Relaxed structures from a DFT study of Mn substituting for W at the coincidence interface of tetragonal WSi2(110) with Ti-terminated TiN(111)

They can include metastable forms and reference structures, such as a clean host or a free molecule. Learned potentials proposed many of the starting structures, and made any amorphous part.

A slab (MnN27Si48Ti36W23, net moment 8.1 μB), relaxed in r2SCAN with the first 30 atoms held:
135
Lattice="9.0291 0 0 4.4596 7.8509 0 0 0 33.88" pbc="T T F"
N 1.391 0.818 12.52
N 4.408 0.818 12.522
N 7.414 0.821 12.527
N 2.881 3.44 12.522
N 5.901 3.442 12.517
N 8.901 3.417 12.461
N 4.369 6.053 12.527
N 7.361 6.063 12.461
N 10.404 6.063 12.454
Ti 8.886 5.18 13.422
Ti 10.402 2.576 13.632
Ti 7.371 7.783 13.632
Ti 4.413 2.576 13.725
Ti 7.414 2.59 13.675
Ti 5.907 5.179 13.675
Ti 11.871 5.183 13.668
Ti 10.363 7.774 13.668
Ti 13.374 7.792 13.751
Si 8.937 2.497 15.885
Si 11.16 3.834 15.91
Si 6.61 3.855 15.916
Si 6.579 6.549 15.885
Si 11.193 6.523 15.89
Si 8.839 7.822 15.91
W 6.65 1.259 16.034
W 4.373 5.172 16.034
W 8.887 5.18 15.976
W 2.151 1.26 16.056
Si 4.372 2.553 16.194
Si 13.402 7.808 16.215
Ti 4.403 2.571 6.505
Ti 7.402 2.569 6.503
Ti 10.422 2.563 6.504
Ti 5.883 5.179 6.503
Ti 8.899 5.188 6.504
Ti 11.905 5.186 6.503
Ti 7.369 7.808 6.504
Ti 10.382 7.802 6.503
Ti 13.394 7.804 6.502
N 2.9 1.696 7.611
N 5.909 1.694 7.612
N 8.916 1.693 7.608
N 4.384 4.313 7.612
N 7.394 4.312 7.606
N 10.406 4.31 7.605
N 5.869 6.928 7.608
N 8.88 6.931 7.605
N 11.896 6.931 7.609
Ti 1.398 0.822 8.82
Ti 4.409 0.823 8.82
Ti 7.418 0.823 8.826
Ti 2.886 3.439 8.82
Ti 5.894 3.438 8.82
Ti 8.904 3.436 8.802
Ti 4.372 6.056 8.826
Ti 7.379 6.057 8.802
Ti 10.393 6.057 8.802
N 8.891 5.183 10.044
N 4.398 2.567 10.084
N 7.404 2.555 10.064
N 10.417 2.556 10.064
N 5.872 5.187 10.064
N 11.913 5.187 10.065
N 7.36 7.807 10.064
N 10.388 7.808 10.065
N 13.386 7.799 10.072
Ti 2.906 1.699 11.334
Ti 5.899 1.695 11.348
Ti 8.918 1.697 11.312
Ti 4.381 4.304 11.348
Ti 7.373 4.299 11.268
Ti 10.421 4.304 11.27
Ti 5.874 6.928 11.312
Ti 8.883 6.947 11.27
Ti 11.88 6.922 11.316
Si 5.533 0.597 18.247
Si 7.78 1.912 18.246
Si 3.245 4.528 18.247
Si 7.771 4.531 18.205
Si 5.498 5.832 18.246
Si 10.005 5.831 18.203
Si 1.035 0.61 18.312
Si 3.251 1.9 18.303
W 5.529 3.226 18.28
W 10.026 3.22 18.252
W 7.745 7.139 18.252
W 12.244 7.134 18.282
W 2.142 1.254 20.546
W 6.658 1.251 20.531
Si 4.402 2.57 20.541
Si 8.91 2.573 20.525
Si 6.638 3.872 20.535
Si 11.14 3.871 20.523
W 4.369 5.183 20.531
W 8.887 5.18 20.527
Si 6.632 6.488 20.525
Si 11.133 6.488 20.543
Si 8.862 7.786 20.523
Si 13.37 7.79 20.545
Si 1.022 0.603 22.812
Si 5.536 0.604 22.803
Si 3.262 1.906 22.811
Si 7.774 1.908 22.804
W 5.515 3.218 22.781
W 10.029 3.216 22.799
Si 3.253 4.527 22.803
Si 7.771 4.531 22.802
Si 5.492 5.829 22.804
Si 10.001 5.829 22.804
W 7.743 7.143 22.799
W 12.256 7.141 22.811
W 2.154 1.261 25.061
W 6.647 1.27 25.056
Si 4.4 2.569 25.062
Si 8.915 2.563 25.096
Si 6.63 3.867 25.061
Si 11.142 3.872 25.096
W 4.381 5.164 25.056
W 8.874 5.173 25.06
Si 6.625 6.497 25.096
Si 11.139 6.491 25.099
Si 8.863 7.787 25.096
Si 13.376 7.793 25.1
Mn 5.515 3.216 27.178
W 10.029 3.217 27.227
W 7.744 7.142 27.227
W 12.258 7.143 27.213
Si 1.056 0.622 27.409
Si 5.586 0.606 27.382
Si 3.251 1.899 27.354
Si 7.749 1.865 27.381
Si 7.778 4.534 27.353
Si 3.279 4.57 27.382
Si 5.441 5.828 27.381
Si 9.972 5.812 27.408

A slab (MnN27Si48Ti36W23, net moment 5.4 μB), relaxed in r2SCAN with the first 30 atoms held:
135
Lattice="9.0291 0 0 4.4596 7.8509 0 0 0 33.88" pbc="T T F"
N 1.391 0.818 12.52
N 4.408 0.818 12.522
N 7.414 0.821 12.527
N 2.881 3.44 12.522
N 5.901 3.442 12.517
N 8.901 3.417 12.461
N 4.369 6.053 12.527
N 7.361 6.063 12.461
N 10.404 6.063 12.454
Ti 8.886 5.18 13.422
Ti 10.402 2.576 13.632
Ti 7.371 7.783 13.632
Ti 4.413 2.576 13.725
Ti 7.414 2.59 13.675
Ti 5.907 5.179 13.675
Ti 11.871 5.183 13.668
Ti 10.363 7.774 13.668
Ti 13.374 7.792 13.751
Si 8.937 2.497 15.885
Si 11.16 3.834 15.91
Si 6.61 3.855 15.916
Si 6.579 6.549 15.885
Si 11.193 6.523 15.89
Si 8.839 7.822 15.91
W 6.65 1.259 16.034
W 4.373 5.172 16.034
W 8.887 5.18 15.976
W 2.151 1.26 16.056
Si 4.372 2.553 16.194
Si 13.402 7.808 16.215
Ti 4.403 2.57 6.504
Ti 7.402 2.569 6.503
Ti 10.422 2.563 6.503
Ti 5.883 5.178 6.503
Ti 8.899 5.187 6.504
Ti 11.905 5.185 6.503
Ti 7.369 7.808 6.503
Ti 10.382 7.802 6.503
Ti 13.394 7.804 6.501
N 2.901 1.696 7.611
N 5.909 1.693 7.612
N 8.916 1.693 7.607
N 4.384 4.313 7.612
N 7.395 4.312 7.606
N 10.406 4.309 7.605
N 5.869 6.928 7.608
N 8.88 6.932 7.605
N 11.896 6.931 7.609
Ti 1.398 0.821 8.82
Ti 4.408 0.823 8.82
Ti 7.418 0.822 8.826
Ti 2.886 3.438 8.82
Ti 5.894 3.438 8.82
Ti 8.904 3.436 8.802
Ti 4.372 6.056 8.826
Ti 7.379 6.057 8.802
Ti 10.393 6.057 8.802
N 8.891 5.183 10.043
N 4.398 2.567 10.084
N 7.404 2.555 10.064
N 10.416 2.555 10.064
N 5.872 5.187 10.064
N 11.913 5.187 10.065
N 7.36 7.807 10.064
N 10.388 7.808 10.065
N 13.386 7.799 10.071
Ti 2.906 1.699 11.334
Ti 5.899 1.695 11.347
Ti 8.918 1.697 11.312
Ti 4.381 4.303 11.348
Ti 7.373 4.299 11.268
Ti 10.421 4.304 11.27
Ti 5.874 6.928 11.312
Ti 8.883 6.946 11.27
Ti 11.88 6.923 11.316
Si 5.532 0.598 18.245
Si 7.78 1.913 18.244
W 10.026 3.221 18.249
Si 3.245 4.527 18.245
Si 7.77 4.53 18.207
Si 5.499 5.832 18.244
Si 10.005 5.831 18.203
W 7.746 7.138 18.249
Si 1.036 0.611 18.314
Si 3.25 1.899 18.306
W 5.527 3.225 18.281
W 12.245 7.135 18.284
W 2.142 1.254 20.544
W 6.656 1.254 20.53
Si 8.91 2.572 20.523
Si 6.638 3.871 20.536
Si 11.142 3.87 20.52
W 4.372 5.179 20.53
W 8.886 5.18 20.524
Si 6.63 6.489 20.523
Si 11.134 6.488 20.539
Si 8.861 7.788 20.52
Si 13.376 7.793 20.55
Si 4.397 2.567 20.55
Si 1.037 0.611 22.846
Si 5.535 0.603 22.797
Si 3.246 1.897 22.847
Si 7.777 1.906 22.798
W 5.508 3.214 22.798
W 10.032 3.21 22.79
Si 3.251 4.527 22.797
Si 7.769 4.53 22.801
Si 5.492 5.832 22.798
Si 10.002 5.829 22.802
W 7.74 7.149 22.79
W 12.263 7.145 22.798
Mn 2.142 1.254 24.963
W 6.656 1.254 25.043
W 4.371 5.18 25.043
W 8.886 5.18 25.03
Si 8.942 2.547 25.069
Si 4.381 2.558 25.073
Si 11.148 3.831 25.069
Si 6.638 3.872 25.088
Si 6.624 6.529 25.069
Si 11.133 6.488 25.088
Si 8.83 7.813 25.069
Si 13.391 7.801 25.073
W 5.504 3.211 27.202
W 10.05 3.18 27.175
W 12.268 7.148 27.201
W 7.722 7.179 27.175
Si 1.059 0.624 27.265
Si 3.224 1.884 27.266
Si 5.566 0.622 27.389
Si 7.746 1.887 27.388
Si 3.283 4.544 27.389
Si 7.813 4.555 27.368
Si 5.46 5.815 27.388
Si 9.959 5.804 27.368

A slab (MnN27Si48Ti36W23, net moment 7.8 μB), relaxed in r2SCAN with the first 30 atoms held:
135
Lattice="9.0291 0 0 4.4596 7.8509 0 0 0 33.88" pbc="T T F"
N 1.391 0.818 12.52
N 4.408 0.818 12.522
N 7.414 0.821 12.527
N 2.881 3.44 12.522
N 5.901 3.442 12.517
N 8.901 3.417 12.461
N 4.369 6.053 12.527
N 7.361 6.063 12.461
N 10.404 6.063 12.454
Ti 8.886 5.18 13.422
Ti 10.402 2.576 13.632
Ti 7.371 7.783 13.632
Ti 4.413 2.576 13.725
Ti 7.414 2.59 13.675
Ti 5.907 5.179 13.675
Ti 11.871 5.183 13.668
Ti 10.363 7.774 13.668
Ti 13.374 7.792 13.751
Si 8.937 2.497 15.885
Si 11.16 3.834 15.91
Si 6.61 3.855 15.916
Si 6.579 6.549 15.885
Si 11.193 6.523 15.89
Si 8.839 7.822 15.91
W 6.65 1.259 16.034
W 4.373 5.172 16.034
W 8.887 5.18 15.976
W 2.151 1.26 16.056
Si 4.372 2.553 16.194
Si 13.402 7.808 16.215
Mn 2.949 3.447 4.381
Ti 4.384 2.579 6.537
Ti 7.404 2.57 6.496
Ti 10.442 2.577 6.527
Ti 5.863 5.172 6.478
Ti 8.912 5.175 6.482
Ti 11.912 5.162 6.531
Ti 7.373 7.826 6.48
Ti 10.377 7.804 6.496
Ti 13.395 7.798 6.495
N 2.899 1.688 7.626
N 5.919 1.689 7.608
N 8.91 1.687 7.6
N 4.391 4.315 7.63
N 7.393 4.318 7.589
N 10.401 4.314 7.619
N 5.875 6.926 7.591
N 8.876 6.927 7.588
N 11.894 6.941 7.603
Ti 1.395 0.818 8.82
Ti 4.412 0.818 8.821
Ti 7.419 0.822 8.82
Ti 2.885 3.438 8.848
Ti 5.9 3.437 8.822
Ti 8.9 3.434 8.801
Ti 4.374 6.06 8.827
Ti 7.378 6.057 8.785
Ti 10.392 6.061 8.802
N 8.89 5.183 10.038
N 4.401 2.566 10.089
N 7.403 2.555 10.065
N 10.413 2.552 10.068
N 5.873 5.188 10.059
N 11.913 5.191 10.069
N 7.36 7.805 10.059
N 10.388 7.807 10.065
N 13.387 7.799 10.072
Ti 2.906 1.698 11.335
Ti 5.898 1.695 11.346
Ti 8.919 1.697 11.309
Ti 4.381 4.304 11.349
Ti 7.372 4.301 11.264
Ti 10.42 4.305 11.269
Ti 5.875 6.927 11.307
Ti 8.881 6.945 11.265
Ti 11.88 6.921 11.313
Si 5.533 0.598 18.247
Si 7.779 1.912 18.246
W 10.026 3.22 18.25
Si 3.245 4.528 18.247
Si 7.77 4.53 18.204
Si 5.498 5.832 18.246
Si 10.004 5.83 18.205
Si 1.036 0.611 18.314
Si 3.251 1.9 18.303
W 5.529 3.226 18.279
W 7.745 7.139 18.25
W 12.243 7.134 18.28
W 6.66 1.248 20.526
W 2.143 1.256 20.547
Si 4.403 2.571 20.547
Si 8.91 2.574 20.523
Si 6.636 3.87 20.542
Si 11.14 3.871 20.52
W 4.368 5.186 20.526
W 8.885 5.179 20.528
Si 6.632 6.488 20.523
Si 11.133 6.488 20.543
Si 8.861 7.787 20.52
Si 13.371 7.79 20.546
Si 1.026 0.605 22.807
Si 5.534 0.61 22.796
Si 3.273 1.913 22.833
Si 7.771 1.913 22.797
W 5.515 3.219 22.777
W 10.029 3.217 22.794
Si 3.256 4.523 22.796
Si 7.759 4.525 22.823
Si 5.494 5.825 22.797
Si 9.997 5.827 22.799
W 7.743 7.144 22.794
W 12.256 7.142 22.816
W 6.65 1.265 25.046
W 4.377 5.171 25.046
W 2.162 1.267 25.065
Si 8.913 2.567 25.072
Si 11.144 3.868 25.073
W 8.865 5.168 25.064
Si 6.627 6.494 25.072
Si 11.136 6.49 25.096
Si 8.86 7.791 25.073
Si 13.378 7.795 25.097
Si 4.436 2.591 25.157
Si 6.593 3.845 25.155
W 10.028 3.218 27.213
W 7.743 7.143 27.213
W 12.257 7.143 27.219
Si 5.574 0.577 27.305
Si 7.779 1.861 27.305
Si 3.247 4.576 27.305
Si 5.452 5.859 27.305
Si 1.063 0.628 27.4
Si 3.233 1.89 27.362
Si 7.795 4.545 27.361
Si 9.963 5.808 27.399

A slab (MnN27Si48Ti36W23, net moment 0.9 μB), relaxed in r2SCAN with the first 30 atoms held:
135
Lattice="9.0291 0 0 4.4596 7.8509 0 0 0 33.88" pbc="T T F"
N 1.391 0.818 12.52
N 4.408 0.818 12.522
N 7.414 0.821 12.527
N 2.881 3.44 12.522
N 5.901 3.442 12.517
N 8.901 3.417 12.461
N 4.369 6.053 12.527
N 7.361 6.063 12.461
N 10.404 6.063 12.454
Ti 8.886 5.18 13.422
Ti 10.402 2.576 13.632
Ti 7.371 7.783 13.632
Ti 4.413 2.576 13.725
Ti 7.414 2.59 13.675
Ti 5.907 5.179 13.675
Ti 11.871 5.183 13.668
Ti 10.363 7.774 13.668
Ti 13.374 7.792 13.751
Si 8.937 2.497 15.885
Si 11.16 3.834 15.91
Si 6.61 3.855 15.916
Si 6.579 6.549 15.885
Si 11.193 6.523 15.89
Si 8.839 7.822 15.91
W 6.65 1.259 16.034
W 4.373 5.172 16.034
W 8.887 5.18 15.976
W 2.151 1.26 16.056
Si 4.372 2.553 16.194
Si 13.402 7.808 16.215
Mn 2.939 3.447 4.393
Ti 4.383 2.579 6.532
Ti 7.405 2.571 6.49
Ti 10.443 2.579 6.523
Ti 5.87 5.175 6.481
Ti 8.905 5.18 6.485
Ti 11.91 5.162 6.527
Ti 7.374 7.818 6.484
Ti 10.377 7.803 6.491
Ti 13.395 7.798 6.488
N 2.899 1.686 7.629
N 5.919 1.688 7.605
N 8.909 1.687 7.599
N 4.393 4.316 7.632
N 7.393 4.317 7.59
N 10.399 4.315 7.622
N 5.874 6.927 7.591
N 8.877 6.927 7.59
N 11.893 6.942 7.602
Ti 1.395 0.818 8.819
Ti 4.411 0.817 8.821
Ti 7.418 0.822 8.816
Ti 2.884 3.438 8.849
Ti 5.9 3.438 8.821
Ti 8.899 3.435 8.801
Ti 4.375 6.06 8.826
Ti 7.378 6.057 8.789
Ti 10.391 6.062 8.803
N 8.89 5.183 10.038
N 4.401 2.566 10.087
N 7.403 2.555 10.062
N 10.412 2.552 10.066
N 5.873 5.188 10.059
N 11.913 5.192 10.067
N 7.359 7.805 10.059
N 10.388 7.807 10.063
N 13.386 7.799 10.069
Ti 2.906 1.698 11.336
Ti 5.898 1.695 11.346
Ti 8.919 1.697 11.309
Ti 4.381 4.304 11.35
Ti 7.372 4.301 11.267
Ti 10.42 4.305 11.27
Ti 5.875 6.928 11.31
Ti 8.881 6.946 11.268
Ti 11.88 6.922 11.313
Si 5.532 0.597 18.248
Si 7.78 1.912 18.247
W 10.027 3.22 18.249
Si 3.245 4.528 18.247
Si 7.77 4.53 18.205
Si 5.498 5.831 18.247
Si 10.004 5.83 18.205
W 7.745 7.139 18.249
Si 1.036 0.61 18.314
Si 3.252 1.9 18.304
W 5.529 3.225 18.279
W 12.243 7.135 18.28
W 6.659 1.249 20.528
W 2.144 1.254 20.545
Si 4.402 2.571 20.547
Si 8.91 2.573 20.523
Si 6.636 3.871 20.542
Si 11.142 3.871 20.522
W 4.368 5.186 20.523
W 8.886 5.179 20.526
Si 6.631 6.486 20.525
Si 11.133 6.487 20.543
Si 8.862 7.786 20.52
Si 13.371 7.79 20.546
Si 1.027 0.6 22.806
Si 5.527 0.61 22.798
Si 3.274 1.913 22.831
Si 7.773 1.918 22.798
W 5.51 3.228 22.775
W 10.037 3.216 22.792
Si 3.259 4.528 22.804
Si 7.759 4.523 22.822
Si 5.488 5.824 22.805
Si 10 5.823 22.798
W 7.739 7.136 22.791
W 12.257 7.139 22.81
W 6.646 1.271 25.006
W 2.168 1.252 25.06
Si 8.941 2.57 25.077
Si 11.184 3.874 25.073
W 4.365 5.19 25.084
W 8.874 5.156 25.059
Si 6.601 6.461 25.073
Si 11.115 6.517 25.085
Si 8.843 7.768 25.077
Si 13.365 7.826 25.086
Si 4.437 2.589 25.157
Si 6.593 3.844 25.156
W 10.178 3.245 27.209
W 7.646 7.026 27.209
W 12.142 7.34 27.201
Si 5.411 0.666 27.279
Si 7.782 2.046 27.279
Si 1.009 0.664 27.364
Si 3.233 1.749 27.41
Si 7.917 4.475 27.41
Si 3.235 4.772 27.419
Si 9.958 5.873 27.363
Si 5.287 5.966 27.419
